Relaxed structures from a DFT study of perovskite SrHfO3 with 1 Ga for Hf and 1 Ta for Hf in 8 formula units; lowest arrangement found, stress-free

They can include metastable forms, forms that only their symmetry keeps from distorting, and reference structures, such as a clean host or a free molecule. Many lattices were held, and may come from another functional. Learned potentials proposed many of the starting structures, and made any amorphous part.

A crystal, started in the perovskite structure (GaHf6Sr8TaO24), relaxed in PBEsol with the lattice free:
{"group": "P-1", "cell": {"a": 8.073, "b": 8.077, "c": 8.094, "alpha": 90.02, "beta": 90.03, "gamma": 90.17}, "sites": [["Ga", "1g", 0, 0.5, 0.5], ["Hf", "1a", 0, 0, 0], ["Hf", "1b", 0, 0, 0.5], ["Hf", "1d", 0.5, 0, 0], ["Hf", "1e", 0.5, 0.5, 0], ["Hf", "1f", 0.5, 0, 0.5], ["Hf", "1h", 0.5, 0.5, 0.5], ["O", "2i", 0.0191, 0.5248, 0.2421], ["O", "2i", 0.0217, 0.2551, 0.4779], ["O", "2i", 0.0343, 0.2563, 0.0237], ["O", "2i", 0.0501, 0.0154, 0.7509], ["O", "2i", 0.2437, 0.5355, 0.9757], ["O", "2i", 0.2448, 0.5224, 0.5235], ["O", "2i", 0.2487, 0.9676, 0.0477], ["O", "2i", 0.25, 0.9781, 0.4539], ["O", "2i", 0.4644, 0.2512, 0.9541], ["O", "2i", 0.4661, 0.9475, 0.7499], ["O", "2i", 0.4701, 0.4606, 0.249], ["O", "2i", 0.4765, 0.25, 0.5459], ["Sr", "2i", 0.2319, 0.7482, 0.7404], ["Sr", "2i", 0.2349, 0.2674, 0.7399], ["Sr", "2i", 0.2546, 0.2384, 0.2561], ["Sr", "2i", 0.2587, 0.7348, 0.2575], ["Ta", "1c", 0, 0.5, 0]]}

A crystal, started in the perovskite structure (GaHf6Sr8TaO24), relaxed in r2SCAN+rVV10 with the lattice free:
{"group": "P-1", "cell": {"a": 8.079, "b": 8.082, "c": 8.098, "alpha": 89.95, "beta": 89.98, "gamma": 89.99}, "sites": [["Ga", "1e", 0.5, 0.5, 0], ["Hf", "1a", 0, 0, 0], ["Hf", "1b", 0, 0, 0.5], ["Hf", "1c", 0, 0.5, 0], ["Hf", "1d", 0.5, 0, 0], ["Hf", "1f", 0.5, 0, 0.5], ["Hf", "1g", 0, 0.5, 0.5], ["O", "2i", 0.0169, 0.2502, 0.9545], ["O", "2i", 0.0231, 0.4589, 0.2509], ["O", "2i", 0.0352, 0.9501, 0.7502], ["O", "2i", 0.0354, 0.2513, 0.5444], ["O", "2i", 0.25, 0.9852, 0.0453], ["O", "2i", 0.2513, 0.9685, 0.4532], ["O", "2i", 0.2556, 0.5158, 0.9815], ["O", "2i", 0.2565, 0.5353, 0.519], ["O", "2i", 0.4518, 0.0127, 0.7491], ["O", "2i", 0.4661, 0.2564, 0.4806], ["O", "2i", 0.4845, 0.5196, 0.2574], ["O", "2i", 0.4851, 0.2556, 0.0175], ["Sr", "2i", 0.246, 0.7364, 0.2413], ["Sr", "2i", 0.2475, 0.2424, 0.2438], ["Sr", "2i", 0.2628, 0.2636, 0.7607], ["Sr", "2i", 0.2656, 0.7453, 0.7599], ["Ta", "1h", 0.5, 0.5, 0.5]]}

A crystal, started in the perovskite structure (GaHf6Sr8TaO24), relaxed in LDA with the lattice free:
{"group": "P-1", "cell": {"a": 8.003, "b": 8.009, "c": 8.021, "alpha": 90.02, "beta": 90.01, "gamma": 90.18}, "sites": [["Ga", "1g", 0, 0.5, 0.5], ["Hf", "1a", 0, 0, 0], ["Hf", "1b", 0, 0, 0.5], ["Hf", "1d", 0.5, 0, 0], ["Hf", "1e", 0.5, 0.5, 0], ["Hf", "1f", 0.5, 0, 0.5], ["Hf", "1h", 0.5, 0.5, 0.5], ["O", "2i", 0.0194, 0.5249, 0.2431], ["O", "2i", 0.0226, 0.2555, 0.4776], ["O", "2i", 0.0364, 0.2561, 0.024], ["O", "2i", 0.0526, 0.0152, 0.7509], ["O", "2i", 0.2438, 0.5377, 0.9751], ["O", "2i", 0.2444, 0.5232, 0.524], ["O", "2i", 0.2488, 0.966, 0.0497], ["O", "2i", 0.25, 0.977, 0.4518], ["O", "2i", 0.4626, 0.2511, 0.9523], ["O", "2i", 0.4656, 0.945, 0.7499], ["O", "2i", 0.469, 0.4591, 0.2491], ["O", "2i", 0.4754, 0.25, 0.5479], ["Sr", "2i", 0.2309, 0.7482, 0.7402], ["Sr", "2i", 0.2337, 0.2685, 0.7397], ["Sr", "2i", 0.255, 0.2371, 0.256], ["Sr", "2i", 0.2599, 0.7334, 0.2575], ["Ta", "1c", 0, 0.5, 0]]}

A crystal, started in the perovskite structure (GaHf6Sr8TaO24), loosely relaxed in PBEsol with the lattice free:
{"group": "P-1", "cell": {"a": 8.072, "b": 8.086, "c": 8.087, "alpha": 90.17, "beta": 90.02, "gamma": 90.06}, "sites": [["Ga", "1h", 0.5, 0.5, 0.5], ["Hf", "1a", 0, 0, 0], ["Hf", "1b", 0, 0, 0.5], ["Hf", "1d", 0.5, 0, 0], ["Hf", "1e", 0.5, 0.5, 0], ["Hf", "1f", 0.5, 0, 0.5], ["Hf", "1g", 0, 0.5, 0.5], ["O", "2i", 0.0219, 0.5338, 0.2427], ["O", "2i", 0.0302, 0.2506, 0.4627], ["O", "2i", 0.0397, 0.7417, 0.9678], ["O", "2i", 0.0471, 0.0349, 0.7509], ["O", "2i", 0.2425, 0.4573, 0.9847], ["O", "2i", 0.2492, 0.029, 0.0536], ["O", "2i", 0.2496, 0.9647, 0.4619], ["O", "2i", 0.2521, 0.5236, 0.5228], ["O", "2i", 0.4542, 0.0254, 0.7504], ["O", "2i", 0.4585, 0.7494, 0.9758], ["O", "2i", 0.4729, 0.2532, 0.4761], ["O", "2i", 0.4789, 0.5234, 0.2519], ["Sr", "2i", 0.2581, 0.7586, 0.7307], ["Sr", "2i", 0.2584, 0.752, 0.2427], ["Sr", "2i", 0.2595, 0.2669, 0.2531], ["Sr", "2i", 0.2597, 0.2667, 0.7272], ["Ta", "1c", 0, 0.5, 0]]}
